Relaxed structures from a DFT study of the (32-51) twin boundary in WC-type MoP

They can include metastable forms and reference structures, such as a clean host or a free molecule. Learned potentials proposed many of the starting structures, and made any amorphous part.

One form of the boundary (38 Mo and 38 P atoms), relaxed in r2SCAN:
76
Lattice="6.4437 0 0 0.7048 7.103 0 0 0 24.5434" pbc="T T T"
Mo 4.853 3.608 0.07
P 5.697 1.349 0.609
Mo 3.282 0.921 0.709
P 4.825 5.782 1.225
Mo 2.409 5.327 1.324
P 3.25 3.092 1.849
Mo 0.846 2.634 1.967
P 1.669 0.382 2.462
Mo 6.418 7.04 2.618
P 0.813 4.777 3.103
Mo 4.865 4.337 3.196
Mo 3.276 1.615 3.814
P 5.679 2.116 3.759
Mo 2.421 6.039 4.445
P 4.81 6.471 4.458
Mo 0.87 3.342 5.041
P 3.437 3.77 5.125
P 1.532 1.094 5.453
Mo 5.66 0.664 5.699
P 0.747 5.449 6.144
Mo 3.278 0.47 6.76
P 2.253 2.767 7.169
Mo 4.72 3.193 7.257
P 3.854 5.443 7.788
Mo 6.226 5.976 8.13
P 4.805 1.141 8.453
Mo 0.712 1.538 8.59
P 6.311 3.766 9.054
Mo 2.282 4.229 9.221
P 1.482 6.481 9.709
Mo 3.871 6.922 9.82
P 2.338 2.065 10.345
Mo 4.733 2.52 10.453
P 3.896 4.76 10.969
Mo 6.316 5.204 11.077
P 4.764 0.348 11.596
Mo 0.735 0.804 11.702
P 6.33 3.047 12.231
Mo 2.296 3.495 12.342
P 1.451 5.754 12.881
Mo 3.866 6.183 12.98
P 2.324 1.321 13.497
Mo 4.739 1.776 13.595
P 3.899 4.011 14.12
Mo 6.303 4.469 14.239
P 5.479 6.721 14.733
Mo 0.731 0.063 14.889
P 6.335 2.326 15.374
Mo 2.283 2.766 15.468
P 1.469 4.987 16.031
Mo 3.872 5.488 16.086
P 2.339 0.632 16.729
Mo 4.727 1.064 16.717
Mo 6.279 3.761 17.313
P 3.712 3.333 17.397
P 5.616 6.01 17.724
Mo 1.489 6.439 17.971
P 6.401 1.654 18.416
Mo 3.87 6.633 19.031
P 4.895 4.336 19.441
Mo 2.429 3.91 19.528
P 3.294 1.66 20.06
Mo 0.922 1.127 20.402
P 2.343 5.962 20.725
Mo 6.437 5.565 20.861
P 0.837 3.337 21.325
Mo 4.866 2.874 21.493
P 5.666 0.622 21.98
Mo 3.277 0.181 22.092
P 4.811 5.038 22.616
Mo 2.415 4.583 22.724
P 3.252 2.343 23.241
Mo 0.832 1.899 23.348
P 2.384 6.755 23.867
Mo 6.413 6.299 23.974
P 0.818 4.056 24.503

One form of the boundary (76 Mo and 76 P atoms), relaxed in r2SCAN:
152
Lattice="12.8874 0 0 0.7048 7.103 0 0 0 24.4934" pbc="T T T"
P 12.612 4.942 0.297
P 6.167 4.956 0.282
Mo 3.746 4.529 0.389
Mo 10.205 4.513 0.416
P 4.581 2.289 0.891
Mo 2.171 1.837 1.021
Mo 8.631 1.817 1.016
P 11.038 2.249 0.972
P 3.72 6.706 1.511
Mo 1.324 6.214 1.622
Mo 7.77 6.233 1.642
P 10.205 6.708 1.579
P 2.148 3.989 2.193
P 8.581 3.968 2.153
Mo 6.171 3.545 2.279
Mo 12.621 3.5 2.314
P 0.635 1.269 2.82
P 6.999 1.296 2.756
Mo 4.608 0.86 2.856
Mo 11.118 0.842 3.039
P 12.614 5.632 3.415
P 6.117 5.727 3.384
Mo 10.165 5.234 3.508
Mo 3.796 5.251 3.452
Mo 2.219 2.541 4.127
Mo 8.6 2.533 4.145
P 4.531 3.029 4.109
P 11.027 3.017 4.284
Mo 1.483 6.727 4.561
Mo 7.676 6.965 4.693
P 3.167 0.266 4.778
P 9.51 0.249 4.857
P 8.337 4.72 5.044
Mo 6.038 4.293 5.378
Mo 12.454 4.565 5.538
P 12.061 0.833 5.678
P 6.801 1.975 5.787
P 1.171 2.984 6.245
Mo 3.392 4.002 6.311
Mo 10.018 4.053 6.413
P 2.483 6.265 6.765
P 8.846 6.28 6.847
Mo 4.986 6.715 6.919
Mo 11.248 6.766 7.105
P 9.735 1.946 7.447
P 3.433 1.875 7.484
Mo 12.259 2.305 7.67
Mo 5.754 2.424 7.762
P 11.527 4.598 8.15
P 4.965 4.653 8.053
Mo 0.997 4.965 8.224
Mo 7.33 5.067 8.269
P 12.324 0.138 8.75
P 5.822 0.205 8.726
Mo 1.829 0.602 8.863
Mo 8.236 0.654 8.888
P 1.013 2.843 9.397
P 7.439 2.905 9.377
Mo 3.383 3.331 9.49
Mo 9.857 3.329 9.47
P 2.566 5.562 10.019
P 9.002 5.571 9.993
Mo 4.958 6.026 10.101
Mo 11.407 6.018 10.12
P 9.869 1.173 10.623
P 3.42 1.157 10.65
Mo 5.828 1.618 10.746
Mo 12.286 1.604 10.728
P 4.98 3.862 11.262
P 11.444 3.85 11.269
Mo 0.967 4.303 11.391
Mo 7.4 4.314 11.361
P 13.002 6.547 11.895
P 6.552 6.56 11.887
Mo 2.516 7.003 12.018
Mo 8.971 6.998 11.987
P 7.425 2.147 12.529
P 0.98 2.161 12.544
Mo 9.846 2.574 12.636
Mo 3.387 2.59 12.662
P 9.011 4.814 13.138
P 2.554 4.854 13.219
Mo 4.962 5.286 13.262
Mo 11.421 5.266 13.268
P 3.387 0.395 13.825
P 9.872 0.397 13.758
Mo 5.822 0.87 13.889
Mo 12.268 0.889 13.868
P 5.011 3.135 14.399
P 11.444 3.114 14.439
Mo 7.421 3.558 14.526
Mo 0.971 3.603 14.561
P 6.593 5.808 15.003
P 12.957 5.834 15.067
Mo 8.985 6.243 15.103
Mo 2.474 6.261 15.286
P 7.476 1.376 15.631
P 0.978 1.471 15.662
Mo 9.796 1.852 15.699
Mo 3.427 1.869 15.755
P 9.061 4.075 16.355
Mo 4.993 4.57 16.392
Mo 11.373 4.562 16.374
P 2.565 4.086 16.531
Mo 12.109 0.376 16.808
Mo 5.916 0.138 16.94
P 10.425 6.837 17.025
P 4.082 6.854 17.104
P 5.255 2.383 17.291
Mo 7.554 2.81 17.625
Mo 1.138 2.538 17.784
P 1.531 6.27 17.925
P 6.791 5.128 18.033
P 12.421 4.119 18.492
Mo 10.2 3.101 18.558
Mo 3.574 3.05 18.66
P 11.109 0.838 19.011
P 4.746 0.823 19.094
Mo 8.606 0.388 19.165
Mo 2.344 0.337 19.351
P 3.857 5.157 19.694
P 10.16 5.228 19.731
Mo 1.333 4.798 19.917
Mo 7.838 4.679 20.008
P 8.627 2.45 20.299
P 2.066 2.505 20.397
Mo 6.262 2.036 20.515
Mo 12.595 2.138 20.471
P 7.77 6.898 20.972
P 1.268 6.965 20.996
Mo 5.356 6.449 21.134
Mo 11.763 6.501 21.11
P 6.153 4.198 21.624
P 12.579 4.26 21.643
Mo 3.735 3.774 21.717
Mo 10.209 3.772 21.736
P 4.591 1.532 22.24
Mo 8.634 1.077 22.348
P 11.026 1.541 22.266
Mo 2.185 1.085 22.367
P 3.724 5.93 22.87
P 10.172 5.946 22.897
Mo 1.306 5.499 22.975
Mo 7.764 5.485 22.992
P 8.612 3.241 23.509
P 2.148 3.253 23.516
Mo 6.192 2.789 23.608
Mo 12.625 2.8 23.637
P 7.04 0.543 24.133
P 0.59 0.556 24.142
Mo 4.621 0.105 24.234
Mo 11.076 0.1 24.265

One form of the boundary (76 Mo and 76 P atoms), relaxed in r2SCAN:
152
Lattice="7.1484 7.103 0 -5.7389 7.103 0 0 0 24.4851" pbc="T T T"
Mo 5.341 7.222 0.042
Mo -1.106 7.227 0.051
P -0.269 4.971 0.563
P 0.446 12.069 0.595
Mo -2.688 4.55 0.693
Mo 3.77 4.529 0.687
P -1.854 2.306 1.186
P -1.124 9.382 1.25
Mo -3.54 8.934 1.307
Mo 2.891 8.955 1.286
P 3.734 6.717 1.811
Mo 1.336 6.236 1.906
P -2.68 6.719 1.871
Mo 2.039 13.349 1.948
P 2.151 3.977 2.428
P 2.86 11.12 2.486
Mo -0.259 3.545 2.566
Mo 0.452 10.656 2.608
P 1.329 8.426 3.039
P 0.564 1.297 3.061
Mo 5.331 7.961 3.156
Mo -1.081 7.985 3.304
Mo 3.761 5.218 3.749
P -0.298 5.683 3.683
P 0.42 12.827 3.726
Mo -2.654 5.264 3.813
Mo 2.174 2.531 4.393
P -1.912 3.031 4.421
Mo 2.928 9.64 4.4
P -1.143 10.134 4.53
Mo 1.423 6.91 4.853
Mo -5.169 6.952 4.992
P -2.709 7.321 5.126
P 3.887 7.386 5.07
P 1.92 4.68 5.306
Mo -0.379 4.271 5.684
Mo 0.366 11.604 5.786
P -0.235 7.993 5.941
P 0.315 1.952 6.018
P 1.896 9.922 6.518
Mo -3.119 3.97 6.635
Mo 3.631 4.025 6.657
P -4.103 6.217 7.049
P 2.535 6.259 7.1
Mo -1.682 6.733 7.338
Mo 4.999 6.704 7.253
P -2.483 9.037 7.713
P 4.138 8.957 7.795
Mo -0.683 2.375 8.043
Mo 0.043 9.403 7.956
P -1.449 4.601 8.329
P -0.676 11.7 8.433
Mo 0.923 5.031 8.523
Mo 1.661 12.078 8.546
P 0.095 7.242 9.027
P 6.562 7.264 9.023
Mo -3.943 7.724 9.153
Mo 2.519 7.702 9.169
P 0.997 2.882 9.664
P 1.701 9.933 9.679
Mo -2.337 10.416 9.748
Mo 4.08 10.42 9.772
P 2.557 5.543 10.291
P -3.893 5.557 10.295
Mo -1.501 6.003 10.383
Mo 4.957 6.006 10.401
P -2.337 8.254 10.913
P 4.125 8.25 10.928
Mo -0.614 1.593 11.033
Mo 0.081 8.697 11.005
P -1.459 3.833 11.536
P -0.763 10.948 11.555
Mo 0.955 4.291 11.664
Mo 1.651 11.391 11.657
P 0.104 6.542 12.163
P 6.542 6.537 12.185
Mo -3.932 6.984 12.285
Mo 2.516 6.979 12.294
P 0.964 2.137 12.837
P 1.678 9.235 12.805
Mo -2.361 9.677 12.929
Mo 4.097 9.657 12.935
P 3.263 11.9 13.429
P 2.534 4.824 13.492
Mo -1.481 5.251 13.528
Mo 4.95 5.273 13.55
P -2.324 7.489 14.053
P 4.089 7.487 14.114
Mo 0.073 7.97 14.149
Mo -0.629 0.857 14.191
P -1.451 3.086 14.728
P -0.741 10.229 14.67
Mo 1.668 10.661 14.808
Mo 0.957 3.55 14.85
P 0.081 5.78 15.282
P 0.845 12.909 15.304
Mo -3.921 6.245 15.398
Mo 2.491 6.221 15.547
P 1.708 8.523 15.926
P 0.989 1.379 15.969
Mo -2.351 8.988 15.992
Mo 4.063 8.942 16.056
Mo -1.518 4.566 16.643
Mo -0.764 11.675 16.636
P 3.322 11.175 16.663
P 2.553 4.072 16.773
Mo -0.014 7.296 17.095
Mo 6.578 7.254 17.235
P -2.478 6.82 17.313
P 4.118 6.885 17.369
P -0.51 9.526 17.549
Mo 1.788 9.935 17.926
Mo 1.044 2.602 18.029
P 1.645 6.214 18.184
P 1.095 12.254 18.26
P -0.486 4.284 18.761
Mo -2.221 10.182 18.899
Mo 4.529 10.236 18.878
P -1.126 7.947 19.343
P 5.512 7.989 19.292
Mo -3.59 7.502 19.496
Mo 3.091 7.473 19.581
P -2.728 5.249 20.038
P 3.893 5.169 19.956
Mo 1.366 4.803 20.199
Mo 2.092 11.831 20.285
P 2.859 9.605 20.571
P 2.085 2.506 20.676
Mo -0.251 2.128 20.788
Mo 0.487 9.175 20.766
P -5.153 6.942 21.265
P 1.315 6.964 21.27
Mo -1.11 6.504 21.412
Mo 5.353 6.482 21.395
P -0.292 4.273 21.922
P 0.413 11.324 21.906
Mo -2.671 3.786 22.015
Mo 3.746 3.79 21.991
P 5.303 8.649 22.537
P -1.148 8.663 22.534
Mo -3.548 8.2 22.644
Mo 2.91 8.203 22.626
Mo 1.329 5.509 23.248
P -2.716 5.956 23.171
P 3.747 5.952 23.156
Mo 2.024 12.613 23.276
P 2.173 3.258 23.797
P 2.868 10.373 23.778
Mo -0.241 2.815 23.899
Mo 0.455 9.915 23.906
P -5.132 7.669 24.428
P 1.305 7.664 24.406

One form of the boundary (38 Mo and 38 P atoms), relaxed in r2SCAN:
76
Lattice="6.4437 0 0 0.7048 7.103 0 0 0 24.427" pbc="T T T"
P 0.845 4.3 0.041
Mo 4.875 3.848 0.15
P 5.715 1.599 0.703
Mo 3.305 1.157 0.778
P 4.851 6.02 1.318
Mo 2.431 5.558 1.405
P 3.265 3.325 1.923
Mo 0.862 2.882 2.057
P 1.681 0.623 2.494
Mo 5.729 0.183 2.701
P 0.819 5.013 3.249
Mo 4.866 4.58 3.296
Mo 3.329 1.83 3.835
P 5.736 2.396 3.895
Mo 2.494 6.271 4.417
P 4.867 6.672 4.59
P 3.407 3.943 5.205
Mo 0.855 3.656 5.302
P 1.539 1.408 5.351
Mo 5.681 0.961 5.827
P 1.495 6.307 6.581
Mo 3.055 0.334 6.807
P 2.179 2.664 7.254
Mo 4.675 3.01 7.32
P 3.868 5.27 7.839
Mo 6.278 5.656 8.049
P 4.766 0.86 8.437
Mo 0.699 1.26 8.603
P 6.299 3.52 9.088
Mo 2.265 4.002 9.28
P 1.434 6.224 9.752
Mo 3.853 6.7 9.816
P 2.315 1.828 10.376
Mo 4.711 2.278 10.455
P 3.893 4.529 11.001
Mo 6.299 4.961 11.11
P 4.74 0.121 11.616
Mo 0.709 0.56 11.735
P 6.304 2.803 12.255
Mo 2.273 3.255 12.363
P 1.434 5.504 12.916
Mo 3.843 5.946 12.992
P 2.298 1.083 13.532
Mo 4.717 1.545 13.619
P 3.884 3.778 14.137
Mo 6.286 4.221 14.27
P 5.467 6.48 14.708
Mo 1.42 6.92 14.915
P 6.33 2.09 15.463
Mo 2.282 2.523 15.509
Mo 3.82 5.273 16.048
P 1.413 4.707 16.109
Mo 4.655 0.832 16.63
P 2.281 0.431 16.803
P 3.741 3.16 17.419
Mo 6.294 3.447 17.516
P 5.61 5.695 17.565
Mo 1.468 6.142 18.041
P 5.653 0.796 18.794
Mo 4.093 6.769 19.021
Mo 2.473 4.093 19.533
P 4.97 4.439 19.468
P 3.28 1.834 20.052
Mo 0.87 1.447 20.262
P 2.383 6.243 20.65
Mo 6.449 5.843 20.817
P 0.849 3.583 21.302
Mo 4.883 3.101 21.493
Mo 3.295 0.403 22.03
P 5.714 0.879 21.965
P 4.834 5.275 22.59
Mo 2.438 4.825 22.669
P 3.255 2.574 23.215
Mo 0.849 2.142 23.324
P 2.409 6.982 23.829
Mo 6.44 6.543 23.949

One form of the boundary (38 Mo and 38 P atoms), relaxed in r2SCAN:
76
Lattice="6.4437 0 0 0.7048 7.103 0 0 0 24.3297" pbc="T T T"
Mo 5.617 5.769 0.048
P 6.454 3.522 0.586
Mo 4.047 3.083 0.697
P 4.886 0.85 1.167
Mo 2.481 0.387 1.349
Mo 1.624 4.779 1.946
P 4.007 5.227 1.857
P 2.475 2.557 2.501
Mo 6.493 2.076 2.551
Mo 5.651 6.518 3.069
P 1.619 6.872 3.235
P 6.502 4.209 3.737
Mo 4.096 3.829 3.826
P 4.869 1.58 4.363
Mo 2.513 1.178 4.52
P 4.678 6.334 5.227
P 2.396 3.423 5.463
Mo 7.038 7.04 5.49
Mo 6.558 2.73 5.654
P 0.672 4.952 6.482
Mo 3.053 5.439 6.699
P 1.543 0.794 6.957
Mo 4.049 0.974 7.097
P 3.199 3.239 7.702
Mo 5.507 3.805 7.926
P 4.711 6.05 8.374
Mo 0.69 6.464 8.42
P 5.564 1.617 8.934
Mo 1.514 2.071 9.043
P 0.696 4.305 9.617
Mo 3.1 4.764 9.694
P 2.265 7.023 10.211
Mo 3.967 0.358 10.343
P 3.118 2.597 10.844
Mo 5.537 3.04 10.967
P 4.689 5.296 11.502
Mo 0.664 5.741 11.592
P 5.558 0.866 12.135
Mo 1.532 1.334 12.212
P 0.695 3.581 12.751
Mo 3.101 4.021 12.861
P 2.262 6.253 13.332
Mo 4.668 6.716 13.513
P 3.142 1.876 14.022
Mo 5.525 2.324 14.111
P 4.674 4.546 14.666
Mo 0.655 5.027 14.716
Mo 1.497 0.585 15.234
P 5.529 0.231 15.4
P 0.647 2.894 15.902
Mo 3.052 3.274 15.991
P 2.28 5.523 16.528
Mo 4.635 5.926 16.685
P 2.47 0.769 17.392
P 4.752 3.68 17.628
Mo 0.11 0.063 17.655
Mo 0.59 4.373 17.819
P 6.477 2.151 18.647
Mo 4.095 1.664 18.863
P 5.605 6.309 19.122
Mo 3.1 6.129 19.262
P 3.949 3.864 19.867
Mo 1.641 3.298 20.091
P 2.438 1.053 20.539
Mo 6.459 0.639 20.585
P 1.585 5.486 21.099
Mo 5.635 5.032 21.208
P 6.453 2.798 21.782
Mo 4.048 2.339 21.859
P 4.883 0.08 22.376
Mo 3.182 6.745 22.508
P 4.031 4.506 23.009
Mo 1.612 4.063 23.132
P 2.46 1.807 23.666
Mo 6.485 1.362 23.757
P 1.59 6.237 24.3

One form of the boundary (38 Mo and 38 P atoms), relaxed in r2SCAN:
76
Lattice="6.4437 0 0 0.7048 7.103 0 0 0 24.588" pbc="T T T"
P 6.216 3.961 0.258
Mo 3.795 3.516 0.381
P 4.628 1.273 0.901
Mo 2.216 0.831 1.012
P 3.765 5.676 1.537
Mo 1.369 5.239 1.642
P 2.197 2.989 2.166
Mo 6.226 2.53 2.251
P 0.622 0.292 2.838
Mo 5.361 6.945 2.894
P 6.232 4.744 3.374
Mo 3.81 4.244 3.523
P 4.6 1.952 4.095
Mo 2.205 1.552 4.187
P 3.794 6.462 4.699
Mo 1.371 5.966 4.846
Mo 6.249 3.236 5.232
P 2.181 3.714 5.264
Mo 4.749 0.54 6.132
P 0.732 1.14 6.29
P 6.132 5.275 6.48
Mo 3.773 4.905 6.561
P 3.495 2.711 7.527
Mo 5.81 3.05 7.746
Mo 1.332 6.066 8.037
P 3.839 6.721 8.044
P 5.768 0.878 8.728
Mo 1.787 1.548 8.879
P 0.985 3.931 9.345
Mo 3.381 4.323 9.463
P 2.483 6.541 10.138
Mo 4.84 7.047 10.261
P 3.389 2.195 10.677
Mo 5.832 2.58 10.745
P 4.948 4.842 11.264
Mo 0.898 5.296 11.416
P 5.825 0.445 11.953
Mo 1.774 0.905 12.046
P 0.932 3.142 12.552
Mo 3.354 3.587 12.675
P 2.521 5.83 13.195
Mo 4.933 6.272 13.306
P 3.384 1.427 13.831
Mo 5.779 1.864 13.936
P 4.951 4.114 14.46
Mo 0.922 4.574 14.545
P 6.527 6.811 15.132
Mo 1.787 0.158 15.188
P 0.916 2.359 15.668
Mo 3.338 2.859 15.817
P 2.549 5.151 16.389
Mo 4.943 5.551 16.481
P 3.355 0.641 16.993
Mo 5.778 1.137 17.14
Mo 0.899 3.867 17.526
P 4.967 3.389 17.558
Mo 2.399 6.563 18.426
P 6.416 5.963 18.584
P 1.016 1.828 18.774
Mo 3.375 2.198 18.855
P 3.654 4.392 19.821
Mo 1.338 4.053 20.04
P 3.31 0.382 20.338
Mo 5.816 1.037 20.331
P 1.38 6.225 21.022
Mo 5.361 5.555 21.173
P 6.163 3.172 21.639
Mo 3.767 2.781 21.757
P 4.665 0.562 22.432
Mo 2.309 0.056 22.555
Mo 1.317 4.523 23.039
P 3.76 4.908 22.971
P 2.2 2.262 23.558
Mo 6.25 1.807 23.71
P 1.324 6.658 24.247
Mo 5.375 6.198 24.34

The cleaved cell (38 Mo and 38 P atoms, net moment 1.3 μB), relaxed in r2SCAN:
76
Lattice="6.4437 0 0 0.7048 7.103 0 0 0 37.5434" pbc="T T F"
Mo 2.982 0.708 7.046
P 2.1 2.917 6.972
Mo 4.527 3.256 7.546
P 3.826 5.534 7.632
Mo 6.214 5.907 8.066
P 4.882 1.055 8.361
Mo 0.8 1.556 8.548
P 6.36 3.762 9.027
Mo 2.312 4.227 9.142
P 1.504 6.462 9.629
Mo 3.935 6.905 9.764
P 2.366 2.063 10.307
Mo 4.762 2.511 10.4
P 3.911 4.756 10.92
Mo 6.32 5.22 11.016
P 4.783 0.362 11.556
Mo 0.749 0.799 11.652
P 6.346 3.052 12.185
Mo 2.315 3.492 12.294
P 1.466 5.754 12.827
Mo 3.884 6.18 12.934
P 2.336 1.314 13.452
Mo 4.753 1.773 13.562
P 3.915 4.008 14.075
Mo 6.322 4.466 14.196
P 5.496 6.713 14.688
Mo 0.746 0.057 14.849
P 6.354 2.32 15.333
Mo 2.299 2.762 15.424
P 1.487 4.983 15.987
Mo 3.887 5.484 16.041
P 2.352 0.625 16.688
Mo 4.741 1.06 16.674
Mo 6.295 3.757 17.271
P 3.725 3.33 17.352
P 5.63 6.004 17.679
Mo 1.503 6.431 17.933
P 6.402 1.648 18.375
Mo 3.886 6.63 18.989
P 4.908 4.333 19.394
Mo 2.439 3.909 19.483
P 3.301 1.658 20.017
Mo 0.93 1.126 20.357
P 2.351 5.962 20.679
Mo 6.444 5.563 20.816
P 0.845 3.334 21.281
Mo 4.872 2.872 21.444
P 5.673 0.621 21.934
Mo 3.284 0.18 22.047
P 4.815 5.032 22.571
Mo 2.423 4.584 22.679
P 3.261 2.343 23.198
Mo 0.842 1.899 23.302
P 2.39 6.754 23.831
Mo 6.421 6.296 23.92
P 0.83 4.057 24.459
Mo 4.86 3.607 24.57
P 5.7 1.345 25.103
Mo 3.287 0.921 25.208
P 4.831 5.78 25.723
Mo 2.415 5.335 25.834
P 3.248 3.085 26.357
Mo 0.836 2.631 26.454
P 1.696 0.405 27.002
Mo 6.429 7.04 27.117
P 0.818 4.779 27.584
Mo 4.862 4.331 27.686
Mo 3.289 1.657 28.338
P 5.685 2.117 28.278
P 4.803 6.491 28.898
Mo 2.358 6.066 28.965
Mo 0.926 3.344 29.479
P 3.332 3.837 29.592
Mo 5.844 0.502 30.046
P 1.737 1.122 30.231
P 6.879 5.337 30.572

The cleaved cell (38 Mo and 38 P atoms, net moment 0.6 μB), relaxed in r2SCAN:
76
Lattice="6.4437 0 0 0.7048 7.103 0 0 0 37.5434" pbc="T T F"
P 3.923 5.181 6.688
P 4.555 1.233 7.03
Mo 6.119 6.074 6.981
Mo 0.5 1.561 7.573
P 6.277 3.856 7.753
Mo 2.251 4.278 8.065
P 1.492 6.499 8.492
Mo 3.876 6.949 8.574
P 2.307 2.094 9.082
Mo 4.711 2.552 9.194
P 3.873 4.776 9.754
Mo 6.29 5.242 9.825
P 4.737 0.393 10.342
Mo 0.701 0.841 10.471
P 6.303 3.094 10.984
Mo 2.262 3.53 11.118
P 1.417 5.797 11.648
Mo 3.835 6.228 11.73
P 2.289 1.365 12.269
Mo 4.707 1.818 12.345
P 3.864 4.053 12.883
Mo 6.273 4.509 13.002
P 5.446 6.758 13.487
Mo 0.697 0.099 13.67
P 6.3 2.362 14.133
Mo 2.252 2.802 14.241
P 1.439 5.022 14.797
Mo 3.841 5.526 14.849
P 2.311 0.667 15.5
Mo 4.701 1.099 15.478
Mo 6.248 3.797 16.076
P 3.683 3.372 16.159
P 5.585 6.043 16.483
Mo 1.457 6.476 16.741
P 6.365 1.693 17.184
Mo 3.843 6.669 17.796
P 4.871 4.375 18.201
Mo 2.404 3.948 18.291
P 3.268 1.697 18.821
Mo 0.898 1.167 19.164
P 2.317 6.001 19.492
Mo 6.409 5.603 19.621
P 0.812 3.377 20.089
Mo 4.84 2.913 20.25
P 5.643 0.66 20.74
Mo 3.253 0.222 20.859
P 4.785 5.072 21.379
Mo 2.389 4.626 21.492
P 3.228 2.389 22.002
Mo 0.813 1.94 22.108
P 2.361 6.798 22.639
Mo 6.394 6.335 22.733
P 0.799 4.095 23.277
Mo 4.823 3.646 23.381
P 5.665 1.394 23.893
Mo 3.253 0.964 24.011
P 4.803 5.817 24.515
Mo 2.386 5.378 24.656
P 3.201 3.12 25.191
Mo 0.804 2.672 25.275
P 1.681 0.47 25.794
Mo 6.43 7.064 25.86
P 0.771 4.811 26.421
Mo 4.811 4.346 26.499
P 5.648 2.118 27.087
Mo 3.25 1.738 27.211
P 4.749 6.549 27.511
Mo 2.348 6.152 27.701
Mo 0.875 3.332 28.317
P 3.177 4.047 28.487
Mo 5.797 0.575 28.892
P 1.742 0.981 29.195
Mo 5.043 3.346 29.573
P 6.593 5.197 29.773
Mo 4.378 6.524 29.823
P 4.608 1.434 30.855
